Relaxed surfaces of Hf3Zr5N8 (R-3m)

Miller indices refer to the conventional cell with roughly a = 6.5 Å, c = 16.0 Å. A slab's termination, or an adsorbate's site, needn't be the most stable one. Unless it was free, the lattice is the bulk crystal's, which may come from another functional.

A (11-20) slab (9 Hf, 24 N and 15 Zr atoms), relaxed in RPBE with the first 24 atoms held:
48
Lattice="6.5146 0 0 0.0186 9.2064 0 0 0 23.153" pbc="T T F"
N 0.019 2.304 6.342
N 3.249 2.266 6.344
N 3.285 6.94 6.344
N 6.514 6.902 6.342
Zr 0 0 6.372
Hf 3.257 0 6.391
Zr 0.009 4.603 6.383
Zr 3.267 4.603 6.408
N 1.655 0.021 7.835
Hf 1.632 2.302 7.778
Zr 4.892 2.303 7.792
Zr 1.641 6.903 7.792
Hf 4.901 6.905 7.778
N 4.878 9.186 7.835
N 1.614 4.579 7.875
N 4.919 4.628 7.875
Zr 0 0 9.503
Zr 3.257 0 9.503
N 0.047 2.331 9.503
N 3.219 2.302 9.503
Hf 0.009 4.603 9.503
Zr 3.267 4.603 9.503
N 3.314 6.905 9.503
N 6.486 6.875 9.503
Hf 1.633 2.299 11.135
N 1.617 4.576 11.106
N 4.916 4.631 11.106
Hf 4.9 6.907 11.135
N 1.643 0.022 11.151
Zr 4.892 2.304 11.188
Zr 1.641 6.903 11.188
N 4.89 9.185 11.151
N 0.058 2.3 12.792
N 3.21 2.279 12.789
Zr 0.009 4.603 12.834
Zr 3.267 4.603 12.821
N 3.323 6.928 12.789
N 6.475 6.906 12.792
Zr 0 0 12.89
Hf 3.257 0 12.889
N 1.645 0.072 14.3
Hf 1.634 2.302 14.259
Zr 4.891 2.395 14.269
N 1.641 4.578 14.318
N 4.892 4.628 14.318
Zr 1.642 6.811 14.269
Hf 4.899 6.904 14.259
N 4.888 9.135 14.3

A (11-20) slab with H added as an adsorbate (1 H, 9 Hf, 24 N and 15 Zr atoms), relaxed in RPBE with the first 24 atoms held:
49
Lattice="6.5146 0 0 0.0186 9.2064 0 0 0 23.153" pbc="T T F"
N 1.641 4.583 6.349
N 4.892 4.623 6.349
N 1.644 0.074 6.367
Hf 1.634 2.298 6.406
Zr 4.892 2.397 6.404
Zr 1.641 6.81 6.404
Hf 4.899 6.909 6.406
N 4.889 9.133 6.367
Zr 0 0 7.776
Hf 3.257 0 7.776
Zr 0.009 4.603 7.828
Zr 3.267 4.603 7.84
N 0.055 2.3 7.878
N 3.214 2.279 7.882
N 3.32 6.927 7.882
N 6.478 6.906 7.878
N 1.65 0.03 9.503
Hf 1.633 2.302 9.524
Zr 4.891 2.302 9.524
N 1.617 4.573 9.545
N 4.917 4.633 9.545
Zr 1.643 6.905 9.524
Hf 4.9 6.905 9.524
N 4.883 9.176 9.503
N 3.231 2.296 11.148
N 3.312 6.914 11.146
N 6.488 6.886 11.15
Zr 3.266 0.001 11.171
Zr 6.509 0 11.208
N 0.036 2.323 11.151
Hf 0.009 4.605 11.174
Zr 3.267 4.605 11.194
N 1.613 4.577 12.787
N 4.921 4.627 12.793
N 4.878 9.185 12.823
N 1.651 0.022 12.851
Hf 1.633 2.318 12.872
Zr 4.894 2.275 12.88
Zr 1.641 6.888 12.852
Hf 4.904 6.938 12.893
Hf 3.202 0.005 14.325
N 0.022 2.308 14.313
N 3.251 2.273 14.302
Zr 0.014 4.608 14.279
Zr 3.264 4.615 14.255
N 3.287 6.92 14.302
N 6.518 6.893 14.314
Zr 0.054 0.002 14.355
H 1.695 9.19 15.66

A (11-20) slab with H added as an adsorbate (1 H, 9 Hf, 24 N and 15 Zr atoms), relaxed in RPBE with the first 24 atoms held:
49
Lattice="6.5146 0 0 0.0186 9.2064 0 0 0 23.153" pbc="T T F"
N 0.019 2.304 6.342
N 3.249 2.266 6.344
N 3.285 6.94 6.344
N 6.514 6.902 6.342
Zr 0 0 6.372
Hf 3.257 0 6.391
Zr 0.009 4.603 6.383
Zr 3.267 4.603 6.408
N 1.655 0.021 7.835
Hf 1.632 2.302 7.778
Zr 4.892 2.303 7.792
Zr 1.641 6.903 7.792
Hf 4.901 6.905 7.778
N 4.878 9.186 7.835
N 1.614 4.579 7.875
N 4.919 4.628 7.875
Zr 0 0 9.503
Zr 3.257 0 9.503
N 0.047 2.331 9.503
N 3.219 2.302 9.503
Hf 0.009 4.603 9.503
Zr 3.267 4.603 9.503
N 3.314 6.905 9.503
N 6.486 6.875 9.503
Hf 1.641 2.299 11.141
N 1.623 4.572 11.106
N 4.911 4.629 11.11
Hf 4.9 6.91 11.131
N 4.887 9.185 11.146
N 1.648 0.029 11.151
Zr 4.886 2.303 11.204
Zr 1.64 6.903 11.185
N 0.052 2.301 12.812
N 3.207 2.278 12.78
Zr 3.27 4.58 12.831
Zr 6.522 4.62 12.821
N 3.322 6.927 12.785
N 6.473 6.907 12.783
Hf 3.255 0.03 12.897
Zr 0.022 9.191 12.867
Hf 4.901 6.912 14.249
N 1.643 0.057 14.279
Hf 1.578 2.316 14.309
Zr 4.95 2.382 14.325
N 1.647 4.594 14.301
N 4.896 4.635 14.31
Zr 1.639 6.818 14.258
N 4.889 9.135 14.291
H 0.035 2.318 15.627

A (11-20) slab with H added as an adsorbate (1 H, 9 Hf, 24 N and 15 Zr atoms), relaxed in RPBE with the first 24 atoms held:
49
Lattice="6.5146 0 0 0.0186 9.2064 0 0 0 23.153" pbc="T T F"
N 1.641 4.583 6.349
N 4.892 4.623 6.349
N 1.644 0.074 6.367
Hf 1.634 2.298 6.406
Zr 4.892 2.397 6.404
Zr 1.641 6.81 6.404
Hf 4.899 6.909 6.406
N 4.889 9.133 6.367
Zr 0 0 7.776
Hf 3.257 0 7.776
Zr 0.009 4.603 7.828
Zr 3.267 4.603 7.84
N 0.055 2.3 7.878
N 3.214 2.279 7.882
N 3.32 6.927 7.882
N 6.478 6.906 7.878
N 1.65 0.03 9.503
Hf 1.633 2.302 9.524
Zr 4.891 2.302 9.524
N 1.617 4.573 9.545
N 4.917 4.633 9.545
Zr 1.643 6.905 9.524
Hf 4.9 6.905 9.524
N 4.883 9.176 9.503
N 3.23 2.3 11.146
N 3.311 6.906 11.145
N 6.488 6.879 11.148
N 0.035 2.327 11.151
Zr 3.272 4.605 11.212
Hf 6.517 4.605 11.185
Zr 0.02 9.205 11.187
Zr 3.275 9.205 11.154
N 1.656 0.022 12.818
N 1.611 4.579 12.82
N 4.926 4.63 12.793
Zr 1.64 6.916 12.847
N 4.877 9.189 12.823
Hf 1.631 2.292 12.873
Zr 4.889 2.334 12.883
Hf 4.898 6.872 12.89
N 0.015 2.292 14.303
N 3.247 2.25 14.306
Zr 3.207 4.61 14.337
N 6.513 6.924 14.304
N 3.281 6.953 14.309
Zr 0.019 9.196 14.284
Hf 3.273 9.205 14.258
Zr 0.062 4.599 14.354
H 1.649 4.614 15.675

A (11-20) slab with N added as an adsorbate (9 Hf, 25 N and 15 Zr atoms), relaxed in RPBE with the first 24 atoms held:
49
Lattice="6.5146 0 0 0.0186 9.2064 0 0 0 23.153" pbc="T T F"
N 0.019 2.304 6.342
N 3.249 2.266 6.344
N 3.285 6.94 6.344
N 6.514 6.902 6.342
Zr 0 0 6.372
Hf 3.257 0 6.391
Zr 0.009 4.603 6.383
Zr 3.267 4.603 6.408
N 1.655 0.021 7.835
Hf 1.632 2.302 7.778
Zr 4.892 2.303 7.792
Zr 1.641 6.903 7.792
Hf 4.901 6.905 7.778
N 4.878 9.186 7.835
N 1.614 4.579 7.875
N 4.919 4.628 7.875
Zr 0 0 9.503
Zr 3.257 0 9.503
N 0.047 2.331 9.503
N 3.219 2.302 9.503
Hf 0.009 4.603 9.503
Zr 3.267 4.603 9.503
N 3.314 6.905 9.503
N 6.486 6.875 9.503
N 1.662 0.038 11.149
Hf 1.63 2.293 11.137
N 1.633 4.565 11.125
N 4.904 4.62 11.122
Hf 4.901 6.909 11.125
Zr 4.899 2.295 11.154
Zr 1.635 6.911 11.168
N 4.875 9.188 11.15
N 3.234 2.282 12.775
Zr 0.018 4.626 12.836
N 3.313 6.918 12.768
N 6.473 6.903 12.769
Zr 0.028 9.184 12.807
Hf 3.263 0.075 12.875
N 0.03 2.301 12.892
Zr 3.271 4.531 12.891
Zr 1.638 6.936 14.247
Hf 4.905 6.91 14.238
N 1.66 4.61 14.251
N 4.879 4.685 14.26
N 4.879 9.128 14.26
N 1.683 9.169 14.255
Hf 1.489 2.305 14.51
Zr 5.06 2.285 14.576
N 0.018 2.285 15.814

A (11-20) slab with N added as an adsorbate (9 Hf, 25 N and 15 Zr atoms), relaxed in RPBE with the first 24 atoms held:
49
Lattice="6.5146 0 0 0.0186 9.2064 0 0 0 23.153" pbc="T T F"
N 1.641 4.583 6.349
N 4.892 4.623 6.349
N 1.644 0.074 6.367
Hf 1.634 2.298 6.406
Zr 4.892 2.397 6.404
Zr 1.641 6.81 6.404
Hf 4.899 6.909 6.406
N 4.889 9.133 6.367
Zr 0 0 7.776
Hf 3.257 0 7.776
Zr 0.009 4.603 7.828
Zr 3.267 4.603 7.84
N 0.055 2.3 7.878
N 3.214 2.279 7.882
N 3.32 6.927 7.882
N 6.478 6.906 7.878
N 1.65 0.03 9.503
Hf 1.633 2.302 9.524
Zr 4.891 2.302 9.524
N 1.617 4.573 9.545
N 4.917 4.633 9.545
Zr 1.643 6.905 9.524
Hf 4.9 6.905 9.524
N 4.883 9.176 9.503
N 0.026 2.317 11.16
N 3.24 2.289 11.157
Hf 0.01 4.608 11.167
Zr 3.264 4.61 11.181
N 3.321 6.917 11.154
N 6.48 6.887 11.156
Zr 0.026 9.2 11.172
Zr 3.27 9.199 11.163
N 1.613 4.578 12.775
N 4.917 4.622 12.783
Zr 1.646 6.89 12.824
N 4.898 9.192 12.824
N 1.637 0.022 12.93
Zr 4.895 2.225 12.913
Hf 1.635 2.318 12.863
Hf 4.906 6.989 12.897
N 3.266 2.327 14.262
N 6.518 2.354 14.268
Zr 0.02 4.629 14.276
Zr 3.263 4.634 14.251
N 3.301 6.874 14.276
N 6.506 6.851 14.282
Hf 3.126 9.2 14.53
Zr 0.184 9.194 14.611
N 1.67 9.193 15.846

A (11-20) slab with N added as an adsorbate (9 Hf, 25 N and 15 Zr atoms), relaxed in RPBE with the first 24 atoms held:
49
Lattice="6.5146 0 0 0.0186 9.2064 0 0 0 23.153" pbc="T T F"
N 1.641 4.583 6.349
N 4.892 4.623 6.349
N 1.644 0.074 6.367
Hf 1.634 2.298 6.406
Zr 4.892 2.397 6.404
Zr 1.641 6.81 6.404
Hf 4.899 6.909 6.406
N 4.889 9.133 6.367
Zr 0 0 7.776
Hf 3.257 0 7.776
Zr 0.009 4.603 7.828
Zr 3.267 4.603 7.84
N 0.055 2.3 7.878
N 3.214 2.279 7.882
N 3.32 6.927 7.882
N 6.478 6.906 7.878
N 1.65 0.03 9.503
Hf 1.633 2.302 9.524
Zr 4.891 2.302 9.524
N 1.617 4.573 9.545
N 4.917 4.633 9.545
Zr 1.643 6.905 9.524
Hf 4.9 6.905 9.524
N 4.883 9.176 9.503
Zr 3.273 9.203 11.15
N 0.026 2.338 11.161
N 3.238 2.313 11.156
Hf 0.012 4.612 11.169
Zr 3.261 4.61 11.174
N 3.319 6.897 11.151
N 6.479 6.871 11.152
Zr 0.025 9.201 11.178
N 1.66 0.026 12.808
N 4.917 4.622 12.796
Zr 1.637 6.933 12.817
N 4.883 9.193 12.809
Hf 1.63 2.287 12.86
Zr 4.891 2.368 12.909
N 1.621 4.586 12.9
Hf 4.901 6.843 12.891
Hf 3.275 9.205 14.249
N 3.267 2.219 14.264
N 6.514 2.273 14.257
N 3.296 6.971 14.274
N 6.501 6.954 14.273
Zr 0.025 9.173 14.277
Zr 0.164 4.616 14.577
Zr 3.108 4.647 14.563
N 1.647 4.621 15.844

A (11-20) slab (9 Hf, 24 N and 15 Zr atoms), relaxed in RPBE with the first 24 atoms held:
48
Lattice="6.5146 0 0 0.0186 9.2064 0 0 0 23.153" pbc="T T F"
N 1.641 4.583 6.349
N 4.892 4.623 6.349
N 1.644 0.074 6.367
Hf 1.634 2.298 6.406
Zr 4.892 2.397 6.404
Zr 1.641 6.81 6.404
Hf 4.899 6.909 6.406
N 4.889 9.133 6.367
Zr 0 0 7.776
Hf 3.257 0 7.776
Zr 0.009 4.603 7.828
Zr 3.267 4.603 7.84
N 0.055 2.3 7.878
N 3.214 2.279 7.882
N 3.32 6.927 7.882
N 6.478 6.906 7.878
N 1.65 0.03 9.503
Hf 1.633 2.302 9.524
Zr 4.891 2.302 9.524
N 1.617 4.573 9.545
N 4.917 4.633 9.545
Zr 1.643 6.905 9.524
Hf 4.9 6.905 9.524
N 4.883 9.176 9.503
N 3.227 2.298 11.147
N 3.308 6.91 11.145
N 6.492 6.883 11.148
Zr 3.257 -0.001 11.165
N 0.04 2.323 11.15
Hf 0.01 4.604 11.178
Zr 3.266 4.605 11.196
Zr 0.019 9.205 11.194
N 1.657 0.022 12.836
N 1.612 4.578 12.797
N 4.921 4.628 12.797
N 4.877 9.186 12.836
Hf 1.632 2.301 12.89
Zr 4.892 2.304 12.878
Zr 1.641 6.904 12.864
Hf 4.901 6.907 12.878
Hf 3.258 -0.001 14.283
N 0.02 2.304 14.323
N 3.248 2.264 14.32
Zr 0.01 4.61 14.286
Zr 3.266 4.618 14.264
N 3.287 6.936 14.323
N 6.513 6.903 14.326
Zr 0.019 9.198 14.301
